Relaxed surfaces of Sb3AsS6 (Pmc21)

Miller indices refer to the conventional cell with roughly a = 3.8 Å, b = 11.2 Å, c = 12.0 Å. A slab's termination, or an adsorbate's site, needn't be the most stable one. Unless it was free, the lattice is the bulk crystal's, which may come from another functional.

A (100) slab (6 As, 36 S and 18 Sb atoms), relaxed in r2SCAN+rVV10 with the first 20 atoms held:
60
Lattice="11.0605 0 0 0 11.5285 0 0 0 23.6944" pbc="T T F"
S 6.819 0.122 10.906
S 10.366 1.95 10.906
Sb 3.164 3.671 10.906
S 7.579 3.964 10.906
Sb 10.145 5.748 10.906
S 4.241 5.886 10.906
S 0.695 7.715 10.906
Sb 7.896 9.435 10.906
S 3.481 9.728 10.906
Sb 0.915 11.512 10.906
S 2.174 1.076 12.789
Sb 8.592 1.286 12.789
S 4.971 2.946 12.789
S 1.464 4.788 12.789
As 6.309 4.783 12.789
S 8.887 6.84 12.789
Sb 2.469 7.05 12.789
S 6.089 8.711 12.789
As 4.751 10.547 12.789
S 9.597 10.553 12.789
S 10.234 1.973 6.77
S 0.826 7.737 6.77
S 6.88 0.327 6.856
S 4.181 6.091 6.856
Sb 3.201 3.952 7.155
Sb 10.572 5.756 7.205
Sb 7.859 9.716 7.155
Sb 0.489 11.521 7.205
S 7.732 3.873 7.475
S 3.329 9.638 7.475
Sb 8.429 1.638 8.464
Sb 2.631 7.403 8.464
S 1.301 4.726 8.695
S 9.759 10.49 8.695
S 1.981 1.04 8.912
S 4.857 3.061 8.883
S 9.08 6.804 8.912
S 6.204 8.826 8.883
As 6.455 4.816 9.055
As 4.606 10.58 9.055
S 7.424 4.009 14.69
Sb 10.052 5.708 14.698
S 3.637 9.773 14.69
Sb 1.008 11.473 14.698
S 10.228 1.837 14.856
S 0.833 7.601 14.856
S 6.724 0.158 14.953
S 4.336 5.922 14.953
Sb 2.913 3.202 15.305
Sb 8.148 8.967 15.305
As 5.957 4.913 16.307
As 5.104 10.677 16.307
Sb 8.57 0.962 16.536
S 2.178 1.12 16.48
Sb 2.491 6.727 16.536
S 8.883 6.884 16.48
S 4.854 3.083 16.89
S 1.46 4.59 16.871
S 6.206 8.848 16.89
S 9.601 10.354 16.871

A (100) slab (10 As, 60 S and 30 Sb atoms), relaxed in r2SCAN+rVV10 with the first 40 atoms held:
100
Lattice="11.0605 0 0 0 11.5285 0 0 0 31.2259" pbc="T T F"
S 2.174 1.076 12.789
Sb 8.592 1.286 12.789
S 4.971 2.946 12.789
S 1.464 4.788 12.789
As 6.309 4.783 12.789
S 8.887 6.84 12.789
Sb 2.469 7.05 12.789
S 6.089 8.711 12.789
As 4.751 10.547 12.789
S 9.597 10.553 12.789
S 6.819 0.122 14.672
S 10.366 1.95 14.672
Sb 3.164 3.671 14.672
S 7.579 3.964 14.672
Sb 10.145 5.748 14.672
S 4.241 5.886 14.672
S 0.695 7.715 14.672
Sb 7.896 9.435 14.672
S 3.481 9.728 14.672
Sb 0.915 11.512 14.672
S 2.174 1.076 16.554
Sb 8.592 1.286 16.554
S 4.971 2.946 16.554
S 1.464 4.788 16.554
As 6.309 4.783 16.554
S 8.887 6.84 16.554
Sb 2.469 7.05 16.554
S 6.089 8.711 16.554
As 4.751 10.547 16.554
S 9.597 10.553 16.554
S 6.819 0.122 18.437
S 10.366 1.95 18.437
Sb 3.164 3.671 18.437
S 7.579 3.964 18.437
Sb 10.145 5.748 18.437
S 4.241 5.886 18.437
S 0.695 7.715 18.437
Sb 7.896 9.435 18.437
S 3.481 9.728 18.437
Sb 0.915 11.512 18.437
S 10.257 1.898 6.79
S 0.803 7.662 6.79
S 6.919 0.208 6.863
S 4.141 5.972 6.863
Sb 3.152 3.839 7.242
Sb 7.909 9.603 7.242
Sb 10.558 5.673 7.26
Sb 0.502 11.437 7.26
S 7.68 3.795 7.467
S 3.381 9.559 7.467
Sb 8.419 1.581 8.44
Sb 2.642 7.345 8.44
S 1.276 4.658 8.784
S 9.784 10.422 8.784
S 1.991 0.937 8.957
S 4.829 2.992 8.959
S 9.069 6.702 8.957
S 6.231 8.756 8.959
As 6.435 4.736 9.079
As 4.626 10.501 9.079
S 6.86 0.129 10.909
S 10.301 2.006 10.931
S 7.53 3.894 10.947
S 4.2 5.893 10.909
S 0.759 7.77 10.931
S 3.53 9.658 10.947
Sb 0.739 0.093 10.968
Sb 3.196 3.713 11.034
Sb 10.322 5.858 10.968
Sb 7.865 9.477 11.034
Sb 8.639 1.2 20.19
As 6.177 4.7 20.191
Sb 2.422 6.965 20.19
As 4.883 10.464 20.191
S 4.895 2.908 20.286
S 1.446 4.766 20.316
S 6.165 8.672 20.286
S 9.615 10.531 20.316
S 2.044 1.128 20.354
S 9.016 6.892 20.354
S 7.43 4.097 22.143
S 3.631 9.861 22.143
S 10.189 1.875 22.325
Sb 10.103 5.75 22.286
S 0.871 7.64 22.325
Sb 0.957 11.514 22.286
S 6.718 0.178 22.374
S 4.343 5.942 22.374
Sb 2.906 3.237 22.872
Sb 8.155 9.001 22.872
As 5.987 4.955 23.739
As 5.073 10.72 23.739
Sb 8.479 1.059 23.982
Sb 2.581 6.823 23.982
S 2.124 1.183 24.057
S 8.936 6.947 24.057
S 4.898 3.108 24.362
S 1.534 4.703 24.428
S 6.163 8.873 24.362
S 9.527 10.467 24.428
